Relaxed structures: R-3c AlF3(10-14) on R3m BaTiO3(11-20)

2 cells of AlF3(10-14) on 3 of BaTiO3(11-20), with [20-2-1] along [0001]; the film is strained by +2.1% and +0.3% in the plane and −0.8% along its normal. The learned potential PET-MAD placed the film on the substrate, for up to three pairs of terminations. DFT then relaxed up to 6 Å on each side of the interface, with the rest of the substrate held and the rest of the film rigid, and the same atoms of each slab alone.

The interface (32 Al, 21 Ba, 96 F, 63 O and 21 Ti atoms), relaxed in r2SCAN+rVV10:
233
Lattice="4.0169 5.6645 0 -7.9878 5.6645 0 0 0 53.76" pbc="T T F"
O -2.026 4.232 6.847
O 1.975 4.232 6.847
O -2.011 9.896 6.847
Ba -4.006 5.642 7.88
Ba -0.004 5.642 7.88
Ba 3.998 5.642 7.88
O -0.041 2.667 8.023
O -4.027 8.331 8.023
O -0.026 8.331 8.023
Ti -1.997 3.031 8.102
Ti 2.004 3.031 8.102
Ti -1.982 8.695 8.102
O -6.03 6.909 9.363
O -2.029 6.909 9.363
O 1.973 6.909 9.363
O -2.031 4.158 9.514
O 1.97 4.158 9.514
O -2.016 9.822 9.514
O -4.062 5.613 10.825
O -0.061 5.613 10.825
O 3.941 5.613 10.825
Ti -5.93 5.744 10.821
Ti -1.928 5.744 10.821
Ti 2.073 5.744 10.821
Ba 0.005 2.823 10.877
Ba -3.982 8.488 10.877
Ba 0.02 8.488 10.877
O -6.026 7.002 12.242
O -2.025 7.002 12.242
O 1.977 7.002 12.242
O -2.033 4.17 12.277
O 1.969 4.17 12.277
O -2.017 9.834 12.277
O -0.06 2.771 13.673
Ti -1.955 2.886 13.673
Ti 2.047 2.886 13.673
Ba -3.989 5.661 13.673
Ba 0.013 5.661 13.673
Ba 4.014 5.661 13.673
O -4.047 8.436 13.673
O -0.045 8.436 13.673
Ti -1.939 8.551 13.673
O -2.033 4.17 15.069
O 1.969 4.17 15.069
O -6.026 7.002 15.104
O -2.025 7.002 15.104
O 1.977 7.002 15.104
O -2.017 9.834 15.069
Ba 0.005 2.829 16.5
O -4.054 5.604 16.5
O -0.053 5.604 16.5
O 3.949 5.604 16.5
Ti -5.949 5.718 16.5
Ti -1.947 5.719 16.5
Ti 2.054 5.719 16.5
Ba -3.981 8.493 16.5
Ba 0.02 8.493 16.5
O -2.033 4.17 17.931
O 1.969 4.17 17.931
O -6.026 7.002 17.896
O -2.025 7.002 17.896
O 1.977 7.002 17.896
O -2.017 9.834 17.931
O -0.06 2.771 19.327
Ti -1.955 2.886 19.327
Ti 2.047 2.886 19.327
Ba -3.989 5.661 19.327
Ba 0.013 5.661 19.327
Ba 4.014 5.661 19.327
O -4.047 8.436 19.327
O -0.045 8.436 19.327
Ti -1.939 8.551 19.327
O -2.025 4.241 20.726
O 1.972 4.188 20.699
O -2.035 7.047 20.741
O -6.019 7.019 20.767
O 1.977 7.073 20.76
O -1.997 9.859 20.753
Ba -3.947 2.855 22.102
Ba 0.021 2.854 22.12
O 3.965 5.645 22.143
Ti -5.908 5.686 22.142
Ti -1.92 5.726 22.099
O -0.08 5.687 22.141
O -4.06 5.669 22.153
Ti 2.095 5.714 22.236
Ba -3.999 8.531 22.159
O 1.955 4.317 23.527
O -2.04 7.121 23.516
O -2.054 4.338 23.584
O 2.049 7.036 23.63
O -6.042 7.097 23.553
O -6.003 4.345 23.677
O 0.026 8.39 24.738
O -0.041 3.025 24.815
Ti -1.774 8.429 24.833
Ti -1.921 3.036 24.907
Ti -6.007 8.381 24.92
O -4.165 8.569 24.94
Ba 0.042 5.692 25.024
Ba -3.95 11.286 24.96
Ba -3.93 5.857 25.143
O -2.394 3.96 26.344
O -6.324 7.217 26.333
O -1.964 7.423 26.301
F 2.095 4.449 26.388
F -0.933 1.647 26.865
F -4.95 4.406 26.899
F -0.422 5.617 27.406
Al 0.572 1.515 27.849
F -4.016 10.931 27.802
Al -3.454 4.077 27.887
F -2.963 5.848 27.985
Al -1.45 6.921 27.981
F 0.02 8.035 27.976
Al 2.443 4.368 28.121
F 1.086 3.225 28.173
F -2.043 3.668 28.945
F -6.068 6.519 28.883
F -2.415 8.186 28.878
F 1.606 5.579 28.988
F -4.72 9.067 29.304
F -0.432 1.741 29.375
F -4.443 4.521 29.398
F -0.886 6.346 29.634
Al -1.362 2.925 30.408
F 0.02 4.097 30.405
Al -5.369 5.724 30.367
F -3.997 6.895 30.382
Al -3.32 8.553 30.389
F -2.751 10.251 30.383
Al 0.584 5.806 30.491
F 1.246 7.469 30.512
F -2.313 4.09 31.426
F 2.043 5.225 31.412
F -6.328 6.886 31.401
F -1.939 8.049 31.412
F -4.327 8.964 31.844
F -0.68 2.146 31.882
F -4.692 4.968 31.876
F -0.297 6.087 32
Al 0.703 1.613 32.899
F 1.323 3.303 32.894
Al -3.291 4.445 32.899
Al 2.713 4.443 32.898
F -2.671 6.135 32.894
Al -1.281 7.275 32.898
F 0.106 8.422 32.901
F -3.888 11.254 32.901
F -1.87 3.916 33.887
F 1.742 5.599 33.888
F -5.864 6.748 33.887
F -2.252 8.431 33.888
F -0.251 1.973 34.384
F -4.245 4.806 34.384
F -0.626 6.495 34.381
F -4.62 9.327 34.381
F -2.599 2.004 35.368
Al -1.21 3.143 35.372
F 0.177 4.291 35.376
F -6.593 4.836 35.368
Al -5.204 5.975 35.372
Al 0.797 5.978 35.373
F -3.817 7.123 35.376
Al -3.197 8.81 35.373
F -2.18 4.3 36.362
F 2.218 5.449 36.361
F -6.174 7.132 36.362
F -1.776 8.281 36.361
F -0.555 2.363 36.855
F -4.549 5.196 36.855
F -0.157 6.339 36.858
F -4.151 9.171 36.858
Al 0.868 1.846 37.847
F -3.745 2.991 37.849
F 1.489 3.537 37.842
Al -3.126 4.678 37.847
Al 2.878 4.676 37.846
F -7.739 5.823 37.849
F -2.505 6.369 37.842
Al -1.116 7.508 37.846
F -1.704 4.15 38.836
F 1.908 5.832 38.836
F -5.698 6.982 38.836
F -2.086 8.665 38.836
F -0.086 2.207 39.333
F -4.079 5.039 39.333
F -0.461 6.728 39.329
F -4.455 9.561 39.329
F -2.434 2.237 40.316
Al -1.044 3.377 40.32
F 0.343 4.524 40.324
F -6.428 5.069 40.316
Al -5.038 6.209 40.32
Al 0.962 6.211 40.321
F -3.651 7.356 40.324
Al -3.031 9.043 40.321
F -2.021 4.538 41.31
F 2.385 5.684 41.308
F -6.015 7.37 41.31
F -1.609 8.516 41.308
F -0.41 2.611 41.831
F -4.404 5.443 41.831
F 0.03 6.555 41.831
F -3.964 9.388 41.831
Al 1.015 2.077 42.8
F -3.579 3.212 42.772
F 1.643 3.767 42.767
Al -2.979 4.909 42.8
Al 3.048 4.893 42.794
F -7.573 6.044 42.772
F -2.351 6.6 42.767
Al -0.946 7.725 42.794
F -1.562 4.461 43.795
F 2.148 6.07 43.791
F -5.555 7.293 43.795
F -1.846 8.902 43.791
F 0.112 2.404 44.349
F -3.882 5.236 44.349
F -0.335 6.994 44.345
F -4.329 9.827 44.345
F -2.279 2.455 45.07
F 0.493 4.749 45.07
F -6.272 5.288 45.07
F -3.501 7.581 45.07
Al -0.899 3.605 45.204
Al -4.893 6.437 45.204
Al 1.128 6.427 45.2
Al -2.866 9.26 45.2
F -1.225 4.02 46.758
F 1.629 6.261 46.754
F -5.219 6.852 46.758
F -2.365 9.093 46.754

The interface (32 Al, 21 Ba, 96 F, 63 O and 21 Ti atoms), relaxed in r2SCAN+rVV10:
233
Lattice="4.0169 5.6645 0 -7.9878 5.6645 0 0 0 53.76" pbc="T T F"
O -2.026 4.232 6.809
O 1.975 4.232 6.809
O -2.011 9.896 6.809
Ba -4.006 5.642 7.842
Ba -0.004 5.642 7.842
Ba 3.998 5.642 7.842
O -0.041 2.667 7.985
O -4.027 8.331 7.985
O -0.026 8.331 7.985
Ti -1.997 3.031 8.065
Ti 2.004 3.031 8.065
Ti -1.982 8.695 8.065
O -6.03 6.909 9.325
O -2.029 6.909 9.325
O 1.973 6.909 9.325
O -2.031 4.158 9.476
O 1.97 4.158 9.476
O -2.016 9.822 9.476
Ba 0.005 2.823 10.839
O -4.062 5.613 10.787
O -0.061 5.613 10.787
O 3.941 5.613 10.787
Ti -5.93 5.744 10.783
Ti -1.928 5.744 10.783
Ti 2.073 5.744 10.783
Ba -3.982 8.488 10.839
Ba 0.02 8.488 10.839
O -2.033 4.17 12.239
O 1.969 4.17 12.239
O -6.026 7.002 12.204
O -2.025 7.002 12.204
O 1.977 7.002 12.204
O -2.017 9.834 12.239
O -0.06 2.771 13.635
Ti -1.955 2.886 13.635
Ti 2.047 2.886 13.635
Ba -3.989 5.661 13.635
Ba 0.013 5.661 13.635
Ba 4.014 5.661 13.635
O -4.047 8.436 13.635
O -0.045 8.436 13.635
Ti -1.939 8.551 13.635
O -2.033 4.17 15.031
O 1.969 4.17 15.031
O -2.017 9.834 15.031
O -6.026 7.002 15.066
O -2.025 7.002 15.066
O 1.977 7.002 15.066
Ba 0.005 2.829 16.462
O -4.054 5.604 16.462
O -0.053 5.604 16.462
O 3.949 5.604 16.462
Ti -5.949 5.718 16.462
Ti -1.947 5.719 16.462
Ti 2.054 5.719 16.462
Ba -3.981 8.493 16.462
Ba 0.02 8.493 16.462
O -2.033 4.17 17.893
O 1.969 4.17 17.893
O -6.026 7.002 17.858
O -2.025 7.002 17.858
O 1.977 7.002 17.858
O -2.017 9.834 17.893
O -0.06 2.771 19.289
Ti -1.955 2.886 19.289
Ti 2.047 2.886 19.289
Ba -3.989 5.661 19.289
Ba 0.013 5.661 19.289
Ba 4.014 5.661 19.289
O -4.047 8.436 19.289
O -0.045 8.436 19.289
Ti -1.939 8.551 19.289
O -2.033 4.146 20.687
O 1.962 4.176 20.657
O -6.003 7.005 20.724
O 1.954 7.004 20.729
O -2.012 9.81 20.689
O -2.025 7 20.761
Ba 0.005 2.822 22.07
O -4.034 5.57 22.126
O -0.071 5.59 22.131
O 3.931 5.613 22.073
Ti -5.913 5.736 22.112
Ti 2.051 5.708 22.1
Ba -3.974 8.483 22.11
Ti -1.954 5.744 22.151
Ba 0.016 8.48 22.158
O 1.985 4.163 23.434
O -5.995 6.906 23.51
O -2.042 4.141 23.591
O -2.034 6.933 23.601
O 1.937 6.97 23.564
O -2.019 9.866 23.59
O -0.031 2.61 24.771
Ba 3.974 5.641 24.832
Ti -1.827 2.908 24.919
Ti 2.05 2.954 24.886
O -4 8.349 24.85
Ba 0.057 5.669 24.963
Ti -2.051 8.697 24.983
Ba -3.963 5.59 25.088
O -0.204 8.431 25.082
O 1.827 4.098 26.107
O -1.603 4.085 26.284
F -5.742 7.112 26.489
O -2.289 9.812 26.465
F 1.574 7.263 26.61
F 3.59 5.684 27.184
F -2.528 6.157 27.235
F -0.104 5.857 27.769
F -4.17 8.591 27.834
Al -1.641 4.75 27.942
Al -3.324 10.234 27.961
Al 0.698 7.434 28.114
F -3.022 3.514 28.213
Al -5.387 7.387 28.186
F -6.524 6.119 28.539
F -0.515 3.588 28.944
F -4.263 6.393 29.089
F -0.688 7.752 29.149
F 3.399 4.861 29.34
F 1.785 6.914 29.339
F -2.27 9.567 29.275
F 1.812 2.723 29.362
F -2.031 5.401 29.59
F -0.102 1.459 30.511
Al 0.461 3.16 30.472
F -4.092 4.258 30.544
F 1.136 4.817 30.538
Al -1.407 8.71 30.542
Al -3.412 5.922 30.603
Al 2.621 5.86 30.552
F -2.785 7.591 30.672
F -0.874 3.66 31.543
F -4.838 6.454 31.564
F -0.457 7.625 31.598
F -4.518 10.466 31.688
F 1.524 2.713 31.951
F 1.88 6.754 31.965
F -2.122 9.596 31.957
F -2.477 5.561 32.081
F -2.885 3.276 33.051
Al -1.495 4.421 33.056
F -0.108 5.564 33.058
F -6.879 6.109 33.051
Al -5.489 7.253 33.056
Al 0.516 7.253 33.054
F -4.102 8.396 33.058
Al -3.478 10.085 33.054
F -0.526 3.255 34.044
F 3.098 4.954 34.044
F -4.52 6.087 34.044
F -0.896 7.786 34.044
F -2.151 5.202 34.541
F 1.468 6.893 34.538
F -6.145 8.034 34.541
F -2.526 9.725 34.538
F -0.202 1.199 35.532
Al 0.422 2.888 35.528
F -4.196 4.031 35.532
F 1.037 4.576 35.525
Al -3.572 5.72 35.528
Al 2.427 5.721 35.53
F -2.956 7.408 35.525
Al -1.567 8.553 35.53
F -0.991 3.421 36.518
F -4.984 6.253 36.518
F -0.597 7.386 36.518
F -4.591 10.219 36.518
F 1.374 2.528 37.012
F -2.62 5.36 37.012
F 1.771 6.501 37.015
F -2.222 9.334 37.015
F -3.051 3.043 37.999
Al -1.661 4.188 38.004
F -0.274 5.331 38.006
F -7.045 5.875 37.999
Al -5.655 7.02 38.004
Al 0.35 7.019 38.002
F -4.267 8.163 38.006
Al -3.643 9.851 38.002
F -0.692 3.021 38.992
F 2.932 4.72 38.992
F -4.686 5.854 38.992
F -1.062 7.553 38.992
F -2.317 4.969 39.489
F 1.303 6.659 39.486
F -6.311 7.801 39.489
F -2.691 9.492 39.486
F -0.368 0.966 40.48
Al 0.256 2.654 40.477
F -4.362 3.798 40.48
F 0.872 4.342 40.473
Al -3.738 5.487 40.477
Al 2.262 5.487 40.478
F -3.122 7.175 40.473
Al -1.732 8.319 40.478
F -1.17 3.186 41.467
F -5.164 6.018 41.467
F -0.768 7.155 41.476
F -4.761 9.987 41.476
F 1.197 2.305 41.982
F -2.796 5.137 41.982
F 1.621 6.25 41.984
F -2.372 9.082 41.984
F -3.215 2.811 42.925
F -0.43 5.093 42.932
F -7.209 5.644 42.925
F -4.424 7.925 42.932
Al -1.835 3.969 42.957
Al -5.829 6.802 42.957
Al 0.204 6.78 42.956
Al -3.79 9.613 42.956
F -0.932 2.791 43.946
F -4.926 5.623 43.946
F 2.799 4.414 43.956
F -1.195 7.247 43.956
F -2.445 4.718 44.502
F 1.102 6.45 44.504
F -6.439 7.55 44.502
F -2.892 9.282 44.504
F -0.52 0.742 45.232
F -4.514 3.574 45.232
F 0.72 4.117 45.218
F -3.273 6.95 45.218
Al 0.08 2.441 45.36
Al -3.914 5.274 45.36
Al 2.117 5.257 45.363
Al -1.877 8.089 45.363
F -0.452 2.618 46.902
F 2.407 4.855 46.932
F -4.446 5.451 46.902
F -1.587 7.687 46.932

The interface (32 Al, 21 Ba, 96 F, 63 O and 21 Ti atoms), relaxed in r2SCAN+rVV10:
233
Lattice="4.0169 5.6645 0 -7.9878 5.6645 0 0 0 53.76" pbc="T T F"
O -2.026 4.232 6.754
O 1.975 4.232 6.754
O -2.011 9.896 6.754
Ba -4.006 5.642 7.786
Ba -0.004 5.642 7.786
Ba 3.998 5.642 7.786
O -0.041 2.667 7.929
O -4.027 8.331 7.929
O -0.026 8.331 7.929
Ti -1.997 3.031 8.009
Ti 2.004 3.031 8.009
Ti -1.982 8.695 8.009
O -6.03 6.909 9.27
O -2.029 6.909 9.27
O 1.973 6.909 9.27
O -2.031 4.158 9.421
O 1.97 4.158 9.421
O -2.016 9.822 9.421
O -4.062 5.613 10.731
O -0.061 5.613 10.731
O 3.941 5.613 10.731
Ti -5.93 5.744 10.728
Ti -1.928 5.744 10.728
Ti 2.073 5.744 10.728
Ba 0.005 2.823 10.784
Ba -3.982 8.488 10.784
Ba 0.02 8.488 10.784
O -6.026 7.002 12.149
O -2.025 7.002 12.149
O 1.977 7.002 12.149
O -2.033 4.17 12.184
O 1.969 4.17 12.184
O -2.017 9.834 12.184
O -0.06 2.771 13.58
Ti -1.955 2.886 13.58
Ti 2.047 2.886 13.58
Ba -3.989 5.661 13.58
Ba 0.013 5.661 13.58
Ba 4.014 5.661 13.58
O -4.047 8.436 13.58
O -0.045 8.436 13.58
Ti -1.939 8.551 13.58
O -2.033 4.17 14.976
O 1.969 4.17 14.976
O -6.026 7.002 15.011
O -2.025 7.002 15.011
O 1.977 7.002 15.011
O -2.017 9.834 14.976
Ba 0.005 2.829 16.407
O -4.054 5.604 16.407
O -0.053 5.604 16.407
O 3.949 5.604 16.407
Ti -5.949 5.718 16.407
Ti -1.947 5.719 16.407
Ti 2.054 5.719 16.407
Ba -3.981 8.493 16.407
Ba 0.02 8.493 16.407
O -2.033 4.17 17.838
O 1.969 4.17 17.838
O -6.026 7.002 17.802
O -2.025 7.002 17.802
O 1.977 7.002 17.802
O -2.017 9.834 17.838
O -0.06 2.771 19.234
Ti -1.955 2.886 19.234
Ti 2.047 2.886 19.234
Ba -3.989 5.661 19.234
Ba 0.013 5.661 19.234
Ba 4.014 5.661 19.234
O -4.047 8.436 19.234
O -0.045 8.436 19.234
Ti -1.939 8.551 19.234
O -2.035 4.173 20.649
O 1.962 4.176 20.588
O -2.006 9.805 20.63
O -6.007 7.004 20.667
O -2.028 7.001 20.715
O 1.963 7.013 20.676
Ba 0.003 2.819 22.039
O 3.954 5.606 22.033
Ba -3.992 8.489 22.038
O -4.038 5.582 22.086
O -0.091 5.597 22.083
Ti -5.934 5.748 22.064
Ti -1.958 5.717 22.06
Ti 2.082 5.704 22.083
Ba 0.037 8.469 22.067
O 1.979 4.147 23.329
O -6.017 6.921 23.454
O 1.969 6.949 23.51
O -2.001 9.881 23.536
O -2.075 4.178 23.559
O -2.04 6.93 23.588
O -0.091 2.735 24.733
O -4.021 8.338 24.719
Ti -1.99 8.574 24.792
Ba 0.013 0.042 24.91
Ti -1.912 2.95 24.898
Ti 2.096 3.011 24.863
Ba 0.04 5.623 24.88
O -0.091 8.404 24.883
Ba -4.004 5.561 24.966
O 2.066 4.327 25.922
O -1.867 4.138 26.359
O -2.215 9.384 26.413
F -5.608 7.127 26.475
F 1.688 7.055 26.475
F 0.339 2.943 27.27
F -7.88 5.626 27.326
F -0.038 5.665 27.653
Al -0.886 3.945 27.928
F -4.358 8.719 27.967
Al -2.947 9.952 27.977
Al 1.189 6.874 28.145
F -5.497 5.419 28.184
Al -5.136 7.156 28.175
F -1.742 2.496 28.566
F -2.072 4.848 29.108
F -3.724 6.659 29.14
F -0.019 7.752 29.052
F -2.141 8.847 29.215
F 1.899 5.847 29.34
F 0.172 3.882 29.446
F -6.24 7.5 29.433
F -3.675 10.653 29.519
F -4.261 4.383 30.391
Al -2.973 5.622 30.475
Al -0.97 8.412 30.497
F -0.394 1.608 30.636
Al 0.93 2.84 30.664
F 2.408 3.878 30.729
Al 3.093 5.542 30.656
F -1.645 6.778 30.651
F -3.983 6.64 31.622
F 0.355 7.903 31.625
F 0.087 3.89 31.777
F -3.637 10.835 31.814
F -2.267 4.723 31.923
F -2.007 8.893 31.927
F 1.954 5.985 32.006
F -6.317 7.577 32.051
F -1.581 2.56 33.124
Al -0.961 4.247 33.121
F -5.575 5.392 33.124
F -0.341 5.938 33.116
Al -4.955 7.08 33.121
Al 1.049 7.077 33.12
F -4.334 8.77 33.116
Al -2.945 9.909 33.12
F 0.46 3.719 34.11
F -3.534 6.551 34.11
F 0.078 8.234 34.11
F -3.915 11.066 34.11
F -1.915 4.608 34.606
F 1.704 6.297 34.603
F -5.909 7.44 34.606
F -2.29 9.13 34.603
F -0.269 1.806 35.59
Al 1.12 2.946 35.594
F 2.507 4.093 35.598
F -4.263 4.638 35.59
Al -2.874 5.778 35.594
Al 3.127 5.78 35.595
F -1.487 6.925 35.598
Al -0.867 8.612 35.595
F 0.15 4.102 36.584
F -3.844 6.934 36.584
F 0.554 8.084 36.584
F -3.439 10.916 36.584
F -2.219 4.998 37.077
F 2.173 6.141 37.081
F -6.213 7.83 37.077
F -1.821 8.973 37.081
F -1.415 2.793 38.072
Al -0.796 4.481 38.069
F -5.409 5.626 38.072
F -0.175 6.171 38.064
Al -4.79 7.313 38.069
Al 1.214 7.311 38.068
F -4.169 9.003 38.064
Al -2.78 10.143 38.068
F -3.773 2.802 39.058
F 0.626 3.952 39.058
F -7.767 5.635 39.058
F -3.368 6.784 39.058
F -1.749 4.841 39.555
F 1.869 6.531 39.551
F -5.743 7.674 39.555
F -2.125 9.363 39.551
F -0.104 2.039 40.538
Al 1.286 3.179 40.542
F 2.673 4.326 40.546
F -4.098 4.872 40.538
Al -2.708 6.011 40.542
Al 3.292 6.014 40.544
F -1.321 7.158 40.546
Al -0.701 8.846 40.544
F -3.293 2.648 41.521
F 0.312 4.339 41.543
F -7.287 5.481 41.521
F -3.681 7.171 41.543
F -2.059 5.254 42.05
F -6.053 8.086 42.05
F 2.361 6.374 42.051
F -1.633 9.206 42.051
Al -2.623 1.877 43.016
F -1.234 3.027 43
Al -6.617 4.709 43.016
Al -0.645 4.725 43.029
F -5.228 5.86 43
F -0.005 6.411 42.995
Al -4.639 7.557 43.029
F -3.999 9.243 42.995
F -3.524 3.043 44.018
F 0.758 4.262 44.025
F -7.518 5.875 44.018
F -3.236 7.094 44.025
F 2 6.778 44.548
F -1.993 9.61 44.548
F -1.544 5.045 44.579
F -5.538 7.878 44.579
F 0.063 2.248 45.295
F 2.835 4.542 45.289
F -3.931 5.08 45.295
F -1.159 7.374 45.289
Al -0.558 0.559 45.421
Al -4.551 3.391 45.421
Al 1.429 3.414 45.435
Al -2.565 6.246 45.435
F -0.106 0.405 46.991
F -4.1 3.237 46.991
F 1.087 3.839 46.988
F -2.907 6.671 46.988

The strained slab of R-3c AlF3(10-14) alone (32 Al and 96 F atoms), relaxed in r2SCAN+rVV10:
128
Lattice="4.0169 5.6645 0 -7.9878 5.6645 0 0 0 33.6" pbc="T T F"
F -5.618 7.104 6.693
F -2.716 9.284 6.695
F -1.884 4.271 6.787
F 1.376 6.2 6.794
Al -1.162 4.049 8.242
Al 0.924 6.825 8.241
Al -5.1 6.894 8.231
Al -3.083 9.716 8.231
F -1.723 2.328 8.345
F -0.516 5.73 8.346
F -5.729 5.212 8.372
F -4.468 8.574 8.377
F 0.328 3.5 9.077
F -3.639 6.322 9.092
F -0.09 8.048 9.076
F -4.106 10.908 9.088
F -6.136 7.255 9.626
F -2.398 8.859 9.626
F -2.134 4.383 9.679
F 1.562 6.022 9.678
Al 0.948 2.753 10.626
Al -3.041 5.577 10.641
Al 2.988 5.561 10.641
Al -1 8.389 10.624
F -0.429 1.593 10.66
F 2.35 3.878 10.655
F -4.419 4.419 10.66
F -1.641 6.705 10.664
F -0.023 3.911 11.6
F -4.016 6.741 11.6
F 0.414 7.857 11.6
F -3.579 10.693 11.601
F -2.381 4.8 12.135
F 2.038 5.924 12.137
F -6.367 7.626 12.114
F -1.969 8.761 12.113
F -1.576 2.572 13.109
Al -0.957 4.26 13.107
F -5.57 5.405 13.109
F -0.336 5.95 13.102
Al -4.95 7.092 13.107
Al 1.053 7.09 13.106
F -4.33 8.782 13.102
Al -2.94 9.922 13.106
F 0.465 3.731 14.095
F -3.529 6.563 14.095
F 0.083 8.246 14.096
F -3.911 11.078 14.096
F -1.91 4.62 14.592
F 1.708 6.31 14.589
F -5.904 7.453 14.592
F -2.286 9.142 14.589
F -0.265 1.818 15.576
Al 1.125 2.958 15.58
F 2.512 4.105 15.583
F -4.259 4.651 15.576
Al -2.869 5.79 15.58
Al 3.131 5.793 15.581
F -1.482 6.938 15.583
Al -0.862 8.625 15.581
F 0.154 4.114 16.57
F -3.84 6.947 16.57
F 0.559 8.096 16.569
F -3.435 10.928 16.569
F -2.214 5.01 17.063
F 2.178 6.153 17.066
F -6.208 7.843 17.063
F -1.816 8.985 17.066
F -1.411 2.806 18.057
Al -0.791 4.493 18.055
F -5.405 5.638 18.057
F -0.17 6.183 18.05
Al -4.785 7.325 18.055
Al 1.219 7.323 18.054
F -4.164 9.016 18.05
Al -2.775 10.155 18.054
F -3.768 2.815 19.044
F 0.63 3.964 19.043
F -7.762 5.647 19.044
F -3.364 6.797 19.043
F -1.745 4.854 19.54
F 1.874 6.543 19.537
F -5.739 7.686 19.54
F -2.12 9.375 19.537
F -0.099 2.052 20.524
Al 1.29 3.191 20.528
F 2.677 4.339 20.532
F -4.093 4.884 20.524
Al -2.704 6.024 20.528
Al 3.297 6.026 20.529
F -1.316 7.171 20.532
Al -0.697 8.858 20.529
F -3.288 2.661 21.507
F 0.317 4.351 21.529
F -7.282 5.493 21.507
F -3.677 7.184 21.529
F -2.054 5.266 22.036
F 2.366 6.386 22.036
F -6.048 8.098 22.036
F -1.628 9.218 22.036
Al -2.619 1.889 23.002
F -1.23 3.04 22.986
Al -6.613 4.721 23.002
Al -0.64 4.737 23.015
F -5.224 5.872 22.986
F -0.001 6.424 22.98
Al -4.634 7.569 23.015
F -3.994 9.256 22.98
F -3.519 3.056 24.004
F 0.763 4.274 24.011
F -7.513 5.888 24.004
F -3.231 7.107 24.011
F 2.005 6.79 24.534
F -1.989 9.623 24.534
F -1.54 5.058 24.565
F -5.534 7.89 24.565
F 0.068 2.261 25.281
F 2.84 4.554 25.274
F -3.926 5.093 25.281
F -1.154 7.386 25.274
Al -0.553 0.571 25.406
Al -4.547 3.403 25.406
Al 1.434 3.426 25.42
Al -2.56 6.258 25.42
F -0.101 0.417 26.976
F -4.095 3.249 26.976
F 1.092 3.852 26.974
F -2.902 6.684 26.974
